Relaxed surfaces of PtNi2Co3 (C2/m)

Miller indices refer to the conventional cell with roughly a = 4.4 Å, b = 7.6 Å, c = 8.2 Å, beta = 89.5°. A slab's termination, or an adsorbate's site, needn't be the most stable one. Unless it was free, the lattice is the bulk crystal's, which may come from another functional.

A (001) slab (12 Co, 8 Ni and 4 Pt atoms, net moment 28.3 μB), relaxed in RPBE:
24
Lattice="4.4692 0 0 -2.2346 3.8687 0 0 0 28.8019" pbc="T T F"
Pt 3.677 0 7.101
Ni 1.443 1.289 7.159
Ni -0.792 2.58 7.159
Co 0.715 0 9.22
Co 2.922 1.306 9.213
Co 0.688 2.563 9.213
Co 3.655 0 11.173
Co 1.451 1.307 11.177
Co -0.784 2.562 11.177
Pt 0.7 0 13.28
Ni 2.92 1.297 13.272
Ni 0.686 2.572 13.272
Pt 3.568 0 15.522
Ni 1.348 1.297 15.529
Ni -0.886 2.572 15.529
Co 0.614 0 17.629
Co 2.818 1.307 17.625
Co 0.583 2.562 17.625
Co 3.554 0 19.582
Co 1.347 1.306 19.589
Co -0.888 2.563 19.589
Ni 2.826 1.289 21.643
Ni 0.591 2.58 21.643
Pt 0.591 0 21.701

A (001) slab with O added as an adsorbate (36 Co, 24 Ni, 1 O and 12 Pt atoms, net moment 85.9 μB), relaxed in RPBE with the first 36 atoms held:
73
Lattice="0 7.7374 0 -6.7037 3.8687 0 0 0 28.8019" pbc="T T F"
Ni -0.792 2.58 5.909
Pt -3.026 3.869 5.851
Ni -5.261 5.158 5.909
Ni -0.792 5.158 5.909
Ni -3.026 6.448 5.909
Pt -5.261 7.737 5.851
Pt -0.792 7.737 5.851
Ni -3.026 9.026 5.909
Ni -5.261 10.317 5.909
Co -1.547 1.306 7.963
Co -3.782 2.563 7.963
Co -5.989 3.869 7.97
Co -1.52 3.869 7.97
Co -3.782 5.174 7.963
Co -6.016 6.432 7.963
Co -1.547 6.432 7.963
Co -3.754 7.737 7.97
Co -6.016 9.043 7.963
Co -0.784 2.562 9.927
Co -3.049 3.869 9.923
Co -5.253 5.176 9.927
Co -0.784 5.176 9.927
Co -3.018 6.431 9.927
Co -5.284 7.737 9.923
Co -0.815 7.737 9.923
Co -3.018 9.044 9.927
Co -5.253 10.299 9.927
Ni -1.549 1.297 12.022
Ni -3.783 2.572 12.022
Pt -6.003 3.869 12.03
Pt -1.534 3.869 12.03
Ni -3.783 5.166 12.022
Ni -6.018 6.44 12.022
Ni -1.549 6.44 12.022
Pt -3.769 7.737 12.03
Ni -6.018 9.034 12.022
Ni -0.879 2.572 14.278
Pt -3.129 3.869 14.27
Ni -5.347 5.165 14.278
Ni -0.879 5.165 14.278
Ni -3.114 6.44 14.276
Pt -5.363 7.737 14.271
Pt -0.894 7.737 14.269
Ni -3.114 9.034 14.276
Ni -5.347 10.31 14.278
Co -1.64 1.307 16.372
Co -3.874 2.56 16.377
Co -6.085 3.869 16.38
Co -1.611 3.869 16.373
Co -3.874 5.177 16.377
Co -6.107 6.428 16.373
Co -1.64 6.431 16.372
Co -3.841 7.737 16.372
Co -6.107 9.047 16.373
Co -0.877 2.557 18.332
Co -3.141 3.869 18.323
Co -5.341 5.163 18.344
Co -0.877 5.18 18.332
Co -3.113 6.43 18.34
Co -5.36 7.737 18.322
Co -0.897 7.737 18.337
Co -3.113 9.045 18.34
Co -5.341 10.312 18.344
Ni -1.63 1.287 20.366
Pt -1.591 3.869 20.433
Ni -6.103 6.477 20.376
Ni -1.63 6.451 20.366
Pt -3.861 7.737 20.426
Ni -6.103 8.998 20.376
Ni -3.85 2.572 20.492
Pt -6.154 3.869 20.518
Ni -3.85 5.166 20.492
O -4.437 3.869 21.707

A (001) slab with O added as an adsorbate (36 Co, 24 Ni, 1 O and 12 Pt atoms, net moment 86 μB), relaxed in RPBE with the first 36 atoms held:
73
Lattice="0 7.7374 0 -6.7037 3.8687 0 0 0 28.8019" pbc="T T F"
Ni -0.792 2.58 5.909
Pt -3.026 3.869 5.851
Ni -5.261 5.158 5.909
Ni -0.792 5.158 5.909
Ni -3.026 6.448 5.909
Pt -5.261 7.737 5.851
Pt -0.792 7.737 5.851
Ni -3.026 9.026 5.909
Ni -5.261 10.317 5.909
Co -1.547 1.306 7.963
Co -3.782 2.563 7.963
Co -5.989 3.869 7.97
Co -1.52 3.869 7.97
Co -3.782 5.174 7.963
Co -6.016 6.432 7.963
Co -1.547 6.432 7.963
Co -3.754 7.737 7.97
Co -6.016 9.043 7.963
Co -0.784 2.562 9.927
Co -3.049 3.869 9.923
Co -5.253 5.176 9.927
Co -0.784 5.176 9.927
Co -3.018 6.431 9.927
Co -5.284 7.737 9.923
Co -0.815 7.737 9.923
Co -3.018 9.044 9.927
Co -5.253 10.299 9.927
Ni -1.549 1.297 12.022
Ni -3.783 2.572 12.022
Pt -6.003 3.869 12.03
Pt -1.534 3.869 12.03
Ni -3.783 5.166 12.022
Ni -6.018 6.44 12.022
Ni -1.549 6.44 12.022
Pt -3.769 7.737 12.03
Ni -6.018 9.034 12.022
Ni -0.883 2.571 14.277
Pt -3.131 3.869 14.265
Ni -5.353 5.165 14.277
Ni -0.883 5.167 14.277
Ni -3.117 6.441 14.278
Pt -5.367 7.737 14.274
Pt -0.897 7.737 14.272
Ni -3.117 9.034 14.278
Ni -5.353 10.31 14.277
Co -1.649 1.308 16.376
Co -3.883 2.562 16.369
Co -6.085 3.869 16.377
Co -1.615 3.869 16.371
Co -3.883 5.176 16.369
Co -6.119 6.427 16.375
Co -1.649 6.429 16.376
Co -3.849 7.737 16.376
Co -6.119 9.048 16.375
Co -3.135 3.869 18.289
Co -5.339 5.176 18.345
Co -3.132 6.419 18.344
Co -5.382 7.737 18.313
Co -0.913 7.737 18.322
Co -3.132 9.055 18.344
Co -5.339 10.299 18.345
Co -0.891 2.58 18.35
Co -0.891 5.157 18.35
Ni -1.643 1.262 20.368
Pt -6.155 3.869 20.427
Ni -6.109 6.453 20.373
Ni -1.643 6.476 20.368
Pt -3.889 7.737 20.427
Ni -6.109 9.022 20.373
Ni -3.894 2.562 20.494
Pt -1.58 3.869 20.524
Ni -3.894 5.176 20.494
O -3.302 3.869 21.694
